Relaxed surfaces of RaBa3O4 (Pm-3m)

Miller indices refer to the conventional cell with roughly a = 5.5 Å. A slab's termination, or an adsorbate's site, needn't be the most stable one. Unless it was free, the lattice is the bulk crystal's, which may come from another functional.

A (100) slab (9 Ba, 12 O and 3 Ra atoms), relaxed in LDA with the first 8 atoms held:
24
Lattice="5.4826 0 0 0 5.4826 0 0 0 29.6264" pbc="T T F"
Ra 0 0 13.443
O 2.741 0 13.443
O 0 2.741 13.443
Ba 2.741 2.741 13.443
O 0 0 16.184
Ba 2.741 0 16.184
Ba 0 2.741 16.184
O 2.741 2.741 16.184
Ra 0 0 7.875
Ba 2.741 2.741 8.048
O 2.741 0 8.175
O 0 2.741 8.175
O 0 0 10.517
O 2.741 2.741 10.606
Ba 2.741 0 10.682
Ba 0 2.741 10.682
Ra 0 0 18.952
Ba 2.741 2.741 18.971
O 2.741 0 19.091
O 0 2.741 19.091
O 2.741 2.741 21.47
O 0 0 21.569
Ba 2.741 0 21.67
Ba 0 2.741 21.67

A (110) slab (9 Ba, 12 O and 3 Ra atoms), relaxed in LDA:
24
Lattice="5.4826 0 0 0 7.7535 0 0 0 27.5503" pbc="T T F"
Ba 2.741 5.913 8.202
O 0 5.899 8.374
Ra 0 3.845 9.831
O 2.741 4.194 9.962
Ba 0 7.665 10.008
O 2.741 7.522 10.063
O 0 5.736 11.688
Ba 2.741 1.926 11.776
O 0 1.95 11.946
Ba 2.741 5.761 11.931
O 2.741 0.204 13.775
O 2.741 3.732 13.775
Ba 0 3.79 13.775
Ra 0 7.729 13.775
O 0 1.95 15.604
Ba 2.741 5.761 15.62
Ba 2.741 1.926 15.774
O 0 5.736 15.863
O 2.741 7.522 17.487
Ba 0 7.665 17.542
O 2.741 4.194 17.588
Ra 0 3.845 17.719
O 0 5.899 19.176
Ba 2.741 5.913 19.348

A (310) slab (18 Ba, 24 O and 6 Ra atoms), relaxed in LDA with the first 16 atoms held:
48
Lattice="5.4826 0 0 0 17.3374 0 0 0 25.4555" pbc="T T F"
O 0 7.802 11.427
Ba 2.741 7.802 11.427
O 0 16.47 11.427
Ba 2.741 16.47 11.427
Ba 0 5.201 12.294
O 2.741 5.201 12.294
Ra 0 13.87 12.294
O 2.741 13.87 12.294
O 0 2.601 13.161
Ba 2.741 2.601 13.161
O 0 11.269 13.161
Ba 2.741 11.269 13.161
Ba 0 0 14.028
O 2.741 0 14.028
Ra 0 8.669 14.028
O 2.741 8.669 14.028
Ba 2.741 0.519 7.915
Ba 2.741 9.298 7.99
O 0 0.429 8.133
O 0 9.25 8.21
Ra 0 6.803 8.734
Ba 0 15.466 8.856
O 2.741 6.992 8.989
O 2.741 15.601 9.021
Ba 2.741 4.394 9.818
Ba 2.741 13.033 9.784
O 0 13.028 9.923
O 2.741 1.745 10.034
O 0 4.439 10.011
O 2.741 10.397 10.168
Ra 0 1.73 10.376
Ba 0 10.401 10.397
Ba 2.741 14.717 15.048
Ba 2.741 6.087 15.071
O 0 14.713 15.33
O 2.741 3.398 15.434
O 0 6.111 15.371
O 2.741 12.072 15.446
Ba 0 12.094 15.658
Ra 0 3.441 15.757
O 0 0.783 16.468
Ba 2.741 0.926 16.537
O 0 9.571 16.567
Ba 2.741 9.666 16.603
O 2.741 7.324 17.224
O 2.741 15.945 17.213
Ba 0 7.275 17.521
Ra 0 15.825 17.593

A (210) slab (15 Ba, 20 O and 5 Ra atoms), relaxed in LDA with the first 16 atoms held:
40
Lattice="5.4826 0 0 0 12.2594 0 0 0 26.9534" pbc="T T F"
Ra 0 2.452 11.638
O 2.741 2.452 11.638
O 0 8.582 11.638
Ba 2.741 8.582 11.638
O 0 0 12.864
Ba 2.741 0 12.864
Ba 0 6.13 12.864
O 2.741 6.13 12.864
O 0 3.678 14.09
Ba 2.741 3.678 14.09
Ra 0 9.807 14.09
O 2.741 9.807 14.09
Ba 0 1.226 15.316
O 2.741 1.226 15.316
O 0 7.356 15.316
Ba 2.741 7.356 15.316
Ba 0 3.514 8.027
Ba 2.741 9.738 8.068
O 2.741 3.493 8.319
O 0 9.711 8.282
O 0 1.422 9.198
Ra 0 7.383 9.174
Ba 2.741 1.282 9.271
O 2.741 7.638 9.278
O 0 4.797 10.19
Ba 2.741 4.981 10.277
O 2.741 10.956 10.258
Ba 0 11.121 10.284
Ra 0 4.853 16.735
Ba 2.741 11.002 16.683
O 2.741 5.114 16.817
O 0 11.206 16.78
Ba 2.741 2.414 17.643
O 2.741 8.445 17.617
Ba 0 8.589 17.629
O 0 2.236 17.661
O 2.741 0.254 18.657
O 0 6.473 18.74
Ra 0 0.164 19.031
Ba 2.741 6.419 18.952
